Relaxed structures: amorphous Al40.5La36Si16.5Ti7 oxide

A learned potential made each cell by melting and quenching, and set its density. DFT then relaxed only the atoms.

A cell of the glass (Al13La11O50Si5Ti2), relaxed in r2SCAN:
81
Lattice="10.4284 0 0 0 10.4284 0 0 0 10.4284" pbc="T T T"
O 3.001 3.152 0.012
La 9.068 5.543 0.015
O 3.731 9.063 0.241
Si 6.864 10.104 0.326
O 2.689 6.365 0.396
O 1.101 8.381 0.444
La 0.159 0.084 0.8
O 0.539 2.402 1.04
O 6.028 0.8 1.132
O 7.031 8.783 1.28
Si 1.538 7.091 1.352
Si 6.648 7.177 1.467
O 3.222 0.979 1.586
Al 3.307 2.726 1.723
O 0.292 6.129 1.68
La 7.149 2.851 1.877
O 4.835 3.701 1.898
O 7.868 6.305 2.089
O 8.698 0.898 2.227
O 9.202 4.028 2.156
O 5.32 7.18 2.393
La 4.209 9.517 2.454
Al 0.417 3.329 2.62
O 2.214 3.653 2.745
O 2.389 7.581 2.68
O 0.305 9.801 3.172
La 3.872 5.523 3.282
Al 9.115 5.521 3.277
Ti 9.35 0.403 3.753
O 0.217 1.963 3.887
O 0.129 4.53 4.129
O 9.586 6.981 4.137
O 7.94 4.666 4.484
O 8.214 9.372 4.528
O 3.335 1.45 4.621
La 1.242 8.208 4.757
O 5.603 0.132 4.9
Al 1.623 1.725 4.941
O 3.368 9.301 4.941
O 8.139 1.43 5.013
O 2.272 5.944 5.018
O 5.158 4.891 5.168
Si 1.195 4.811 5.318
Al 8.612 7.809 5.294
Al 7.219 0.011 5.525
Si 4.075 0.233 5.476
Al 6.79 5.312 5.639
O 1.818 3.331 5.671
La 9.117 3.223 5.99
O 7.186 7.002 5.977
O 1.001 0.609 6.141
O 9.933 8.153 6.413
La 4.132 3.314 6.586
O 0.339 5.118 6.67
O 4.082 0.802 6.991
O 7.158 4.33 7.129
O 7.507 9.876 7.158
Al 1.199 0.233 7.83
O 8.281 2.005 7.996
O 2.952 4.68 8.004
Al 1.335 5.352 8.146
Al 10.121 8.056 8.132
La 6.494 7.809 8.241
Al 8.474 0.291 8.359
O 2.417 9.52 8.398
O 10.111 9.895 8.435
Al 7.052 3.184 8.533
O 1.153 7.081 8.479
O 5.313 2.884 8.619
O 4.215 7.163 8.672
O 8.734 7.377 8.94
O 1.425 1.509 9.002
O 0.477 4.355 9.329
O 6.016 9.791 9.408
La 3.999 0.777 9.523
Ti 2.825 8.025 9.462
La 4.444 4.98 9.899
Al 1.306 2.958 9.984
O 8.304 0.148 10.137
O 7.438 3.761 10.152
O 6.411 6.537 10.41

A cell of the glass (Al13La11O50Si5Ti2), relaxed in r2SCAN:
81
Lattice="10.4284 0 0 0 10.4284 0 0 0 10.4284" pbc="T T T"
O 0.476 5.901 0.031
Al 9.317 5.11 0.056
Al 6.041 5.414 0.06
O 0.085 0.19 0.187
O 4.637 9.153 0.236
Al 7.87 7.789 0.465
O 9.565 8.187 0.617
Al 5.622 2.521 0.681
La 2.405 0.351 0.767
O 2.135 8.211 0.784
Al 0.642 7.324 1.05
O 8.981 2.065 1.105
O 3.95 2.808 1.192
O 9.243 4.574 1.791
O 5.841 5.436 1.775
La 4.475 7.571 1.954
O 7.081 7.999 2.002
La 9.052 10.416 2.014
O 6.609 2.448 2.132
O 1.913 4.384 2.203
Al 8.255 3.166 2.483
Al 3.24 3.369 2.717
O 0.571 6.746 2.7
Al 0.329 4.985 2.775
O 4.418 9.889 3.008
O 0.799 10.314 3.097
O 2.628 1.796 3.244
Al 5.986 4.93 3.395
O 8.854 1.892 3.674
Al 7.382 7.763 3.724
O 4.398 4.196 3.807
O 7.366 4.037 3.962
Si 1.64 0.86 4.094
O 7.626 9.536 4.118
O 6.088 6.562 4.211
O 10.233 4.301 4.286
O 3.403 7.85 4.282
La 6.351 1.453 4.427
Si 3.899 9.385 4.432
O 8.842 7.186 4.496
La 0.722 8.008 4.714
Al 9.904 2.713 4.86
O 2.562 10.229 5.002
O 0.873 1.709 5.216
O 4.986 9.79 5.582
O 1.621 6.097 5.694
La 3.972 5.766 5.777
Al 8.295 9.467 5.781
La 8.246 5.428 5.93
O 9.966 9.372 6.188
O 7.814 0.685 6.281
O 5.178 2.181 6.3
O 9.002 2.996 6.34
O 7.331 8.336 6.691
Al 5.696 8.789 6.891
O 5.917 4.795 6.99
O 4.558 7.501 7.044
La 3.319 1.027 7.257
Si 8.406 1.827 7.295
Si 1.112 6.203 7.256
O 9.987 5.857 7.371
O 1.3 7.801 7.633
Ti 5.607 3.257 7.838
O 2.356 5.52 8.064
O 7.191 2.385 8.153
O 9.532 1.198 8.301
O 5.253 9.827 8.267
O 3.818 2.9 8.411
La 10.276 9.341 8.596
O 2.268 10.174 8.852
La 3.304 7.898 8.961
O 9.491 3.724 9.479
Si 5.802 9.925 9.824
O 5.902 3.799 9.899
Ti 10.034 2.087 10.004
O 7.249 9.166 9.953
La 2.586 4.304 10.085
O 1.396 2.361 10.244
O 4.532 6.291 10.191
O 5.761 1.009 10.291
O 7.739 6.115 10.254

A cell of the glass (Al12La12O50Si5Ti2), relaxed in r2SCAN:
81
Lattice="10.482 0 0 0 10.482 0 0 0 10.482" pbc="T T T"
Al 0.233 6.56 0.265
O 1.426 2.474 0.478
Si 4.982 5.541 0.497
O 8.974 7.062 0.537
Al 1.474 4.202 0.735
O 8.268 2.15 0.934
O 1.125 8.02 0.958
La 6.309 0.574 1.331
O 4.182 6.686 1.283
La 8.022 4.881 1.49
O 5.522 4.449 1.633
O 0.15 5.162 1.553
O 8.192 9.726 1.597
La 2.67 1.18 2.047
Al 8.531 8.071 1.97
O 2.628 4.211 2.076
O 4.4 9.921 2.184
O 0.833 10.27 2.633
Al 0.88 8.528 2.665
Al 4.216 4.127 2.791
O 7.261 7.153 2.821
La 9.511 1.15 3.033
La 4.553 7.922 3.131
O 4.417 2.428 3.205
O 9.835 7.802 3.151
O 8.306 3.406 3.585
O 1 2.384 3.822
O 6.612 0.985 3.881
O 2.045 7.935 3.882
La 1.112 4.773 4
O 4.118 5.133 4.225
Al 5.103 1.652 4.611
O 8.631 9.9 4.574
O 6.165 9.016 4.913
Si 7.142 10.333 4.926
Si 8.147 4.191 4.992
O 9.378 5.282 5.004
La 8.222 7.384 4.967
O 6.779 5.102 5.129
O 4.094 0.349 5.215
Al 5.101 4.63 5.612
Al 1.931 8.377 5.589
La 2.068 1.683 5.861
O 4.997 2.861 5.883
O 1.202 9.896 6.043
O 1.414 3.996 6.136
O 3.572 8.174 6.193
O 8.228 3.289 6.349
O 6.933 0.526 6.395
Ti 4.903 9.395 6.526
O 1.019 7.163 6.596
O 9.727 1.216 6.756
Al 8.07 1.688 7.086
O 4.556 5.09 7.192
O 9.381 8.716 7.227
Al 10.389 10.179 7.212
O 5.983 8.259 7.419
O 9.187 6.239 7.74
Si 10.267 7.409 7.659
La 10.336 4.092 7.778
O 4.395 0.133 7.896
O 2.213 2.177 8.226
La 3.115 6.39 8.262
La 4.544 2.812 8.47
O 7.513 1.927 8.768
O 0.575 10.242 8.842
O 0.469 7.622 9.124
La 7.311 7.822 9.216
O 10.051 2.163 9.284
O 3.096 8.487 9.256
Al 1.235 1.384 9.521
Ti 4.176 10.069 9.627
O 8.56 4.167 9.807
O 1.216 5.258 9.762
Si 8.589 2.549 9.869
O 4.081 4.758 9.87
Al 1.487 9.016 9.89
O 5.782 9.379 10.142
O 4.584 1.341 10.334
O 6.352 6.093 10.304
O 2.32 0.065 10.436

A cell of the glass (Al13La11O50Si5Ti2), relaxed in r2SCAN:
81
Lattice="10.4284 0 0 0 10.4284 0 0 0 10.4284" pbc="T T T"
O 7.623 3.292 0.001
La 2.41 0.322 0.244
O 0.039 0.712 0.488
O 8.882 5.624 0.646
Al 0.142 2.428 0.692
O 1.194 6.678 0.756
Al 9.832 7.078 0.94
O 1.774 2.807 1.276
O 4.839 10.226 1.301
Ti 8.187 4.146 1.455
O 6.238 7.421 1.787
O 3.633 7.043 1.879
O 1.744 8.995 1.859
Si 2.059 7.41 1.965
O 9.628 3.11 2.063
O 6.086 1.827 2.313
O 9.173 8.009 2.27
Si 5.672 0.276 2.648
Al 7.499 8.159 2.749
Si 2.371 2.607 2.774
O 7.023 4.255 2.797
O 3.837 3.232 2.933
O 7.032 9.84 2.952
O 2.294 1.022 3.115
Al 5.573 3.276 3.251
O 1.337 6.887 3.293
Ti 5.017 6.963 3.301
La 0.294 9.736 3.529
Al 10.116 3.36 3.827
O 1.433 3.482 3.781
O 5.046 5.293 3.911
O 4.827 0.201 4.026
O 9.568 5.01 4.187
O 6.949 7.373 4.26
Al 0.332 6.282 4.538
Al 3.192 0.36 4.694
O 9.544 1.993 4.704
O 4.372 7.898 4.651
O 1.955 9.546 4.931
O 5.759 3.111 5.012
O 10.024 7.8 5.149
La 7.299 5.2 5.173
La 3.332 4.138 5.407
O 3 1.838 5.662
O 1.532 5.795 5.734
La 6.248 9.203 5.904
O 7.363 0.836 6.205
Al 8.888 1.934 6.327
Al 6.276 2.213 6.425
O 4.023 10.1 6.545
La 2.873 8.03 6.59
O 4.197 5.746 6.83
Si 9.74 7.779 6.774
O 7.688 3.222 6.851
O 10.232 3.688 7.044
O 9.653 6.175 7.112
O 8.407 8.611 7.104
Al 0.903 5.1 7.229
Al 3.49 1.23 7.252
O 6.78 5.711 7.491
O 9.842 1.259 7.641
O 2.168 3.742 7.643
O 0.597 8.382 7.607
O 5.054 2.012 7.655
O 5.25 7.868 7.815
Si 5.297 6.224 7.899
Al 0.794 2.433 8.008
O 2.096 1.18 8.345
La 8.612 4.588 8.595
O 1.502 6.046 8.609
La 9.011 9.986 9.048
Al 1.167 7.629 9.298
O 4.869 5.82 9.428
O 2.662 8.593 9.517
O 0.236 3.238 9.588
O 6.779 9.941 9.608
La 2.869 4.345 9.796
O 9.942 8.017 9.91
La 5.913 1.602 10.123
O 3.87 2.28 10.23
La 5.105 8.203 10.299

A cell of the glass (Al12La10O49Si5Ti3), relaxed in r2SCAN:
79
Lattice="10.3135 0 0 0 10.3135 0 0 0 10.3135" pbc="T T T"
O 1.886 5.899 0.21
O 6.962 9.936 0.253
O 4.226 7.158 0.437
O 6.583 5.776 0.541
La 10.235 7.715 0.46
O 0.735 2.655 0.588
Si 4.396 2.949 0.579
O 9.567 0.122 0.79
Al 9.819 3.861 1.022
O 5.899 2.701 1.192
Si 2.889 6.706 1.238
Si 8.099 10.023 1.383
O 9.741 5.586 1.626
O 2.033 7.966 1.807
O 3.46 2.834 1.883
O 8.407 8.573 2.073
O 4.74 0.005 2.261
Al 5.811 1.398 2.414
O 7.483 0.715 2.576
La 5.856 5.013 2.571
O 3.368 5.88 2.576
O 9.68 3.225 2.708
La 1.652 2.659 3.188
Al 9.579 5.231 3.378
La 3.195 9.237 3.663
O 1.376 0.36 3.787
O 5.856 2.573 3.793
O 7.909 4.61 3.777
O 0.927 4.922 3.993
Al 2.51 5.593 4.101
O 6.215 6.66 4.19
La 7.523 8.645 4.324
La 8.247 2.269 4.446
O 9.166 6.587 4.615
O 3.45 4.179 4.657
O 9.23 10.213 4.724
Si 0.405 0.36 5.12
O 3.909 1.33 5.149
O 2.555 6.982 5.143
Ti 4.702 2.988 5.223
Al 7.632 5.602 5.307
O 0.247 1.953 5.526
O 4.591 8.936 5.537
O 6.599 0.451 5.675
O 6.027 4.458 5.74
O 1.048 9.641 6.2
Al 4.684 0.183 6.338
La 4.878 6.748 6.316
La 0.477 7.167 6.413
O 8.39 4.286 6.458
O 7.363 7.049 6.465
O 4.98 2.725 7.146
Al 6.717 3.654 7.248
Si 7.115 0.452 7.258
O 7.651 2.004 7.458
O 3.192 0.431 7.578
O 8.019 9.467 7.619
La 10.114 3.198 7.703
O 0.978 5.373 7.849
O 5.639 0.161 7.911
Al 7.458 7.827 8.068
Al 3.68 2.061 8.186
O 3.779 5.927 8.244
Ti 1.487 10.005 8.203
O 2.356 3.21 8.293
O 0.201 0.999 8.526
O 6.486 4.865 8.512
O 0.93 8.294 8.467
O 5.797 7.568 8.657
Ti 2.426 4.982 8.9
O 8.565 6.903 9.119
Al 7.792 5.362 9.638
Al 5.204 5.982 9.583
O 4.191 1.753 9.817
O 8.949 4.055 9.814
O 1.894 10.243 10.031
La 4.828 9.558 10.067
O 4.233 4.423 10.211
Al 0.524 1.031 10.31

A cell of the glass (Al12La12O50Si5Ti2), relaxed in r2SCAN:
81
Lattice="10.482 0 0 0 10.482 0 0 0 10.482" pbc="T T T"
Si 4.246 7.902 0.092
O 5.826 8.491 0.078
O 3.337 9.236 0.27
Al 3.777 3.703 0.537
O 8.181 0.555 0.694
O 1.441 7 0.695
O 3.185 2.067 0.99
O 8.614 3.443 1.074
La 6.874 6.404 1.142
Al 10.258 7.379 1.243
O 4.457 6.874 1.323
O 8.614 8.347 1.565
O 0.756 3.403 1.721
O 9.653 5.773 1.752
Si 9.793 4.173 1.944
La 4.523 0.081 1.967
O 3.657 4.383 2.172
O 1.418 0.672 2.251
Al 2.028 2.321 2.394
O 5.711 2.288 2.559
La 2.546 6.546 2.72
O 0.454 8.284 2.806
La 8.153 1.702 2.865
O 3.176 9.041 3.214
Al 1.509 9.672 3.194
Ti 4.784 3.526 3.455
O 9.428 3.891 3.526
O 6.055 4.945 3.526
O 6.716 10.344 3.501
O 6.623 7.383 3.601
O 3.043 2.461 3.79
La 8.622 8.443 4.037
O 9.599 0.296 4.221
Si 5.822 6.274 4.5
O 4.216 6.636 4.505
O 1.106 5.459 4.83
Al 9.88 4.978 4.869
Si 6.356 0.349 5.022
O 1.531 10.085 4.981
O 4.749 0.376 5.181
O 9.05 6.491 5.233
O 7.02 1.841 5.251
O 4.874 3.531 5.38
Si 0.116 0.212 5.503
La 3.855 8.679 5.688
O 7.189 9.843 6.034
O 0.435 1.677 6.146
La 2.967 2.237 6.079
O 6.221 6.259 6.094
O 9.445 4.072 6.323
Al 6.172 2.886 6.408
Al 1.647 5.911 6.438
O 9.877 9.733 6.62
O 2.277 7.503 6.732
O 2.541 4.465 7.09
Al 9.813 2.614 7.176
Al 8.355 10.321 7.29
O 5.073 2.065 7.536
La 8.305 5.935 7.463
O 6.935 3.914 7.616
O 8.552 1.521 7.776
O 4.932 9.587 7.897
O 0.602 5.872 7.977
O 2.706 0.936 8.303
La 4.895 5.231 8.298
Al 4.419 0.72 8.441
Al 1.458 4.421 8.55
O 0.306 3.083 8.589
O 7.806 9.512 8.786
La 1.407 8.01 9.091
O 3.806 7.118 9.23
Al 6.093 9.539 9.204
O 6.844 6.114 9.338
La 7.148 2.493 9.742
O 2.644 4.177 9.78
O 5.539 0.662 9.858
O 9.67 7.682 9.969
O 0.077 10.051 9.983
La 1.308 1.456 10.053
O 5.352 3.881 10.284
Ti 8.918 9.458 10.456
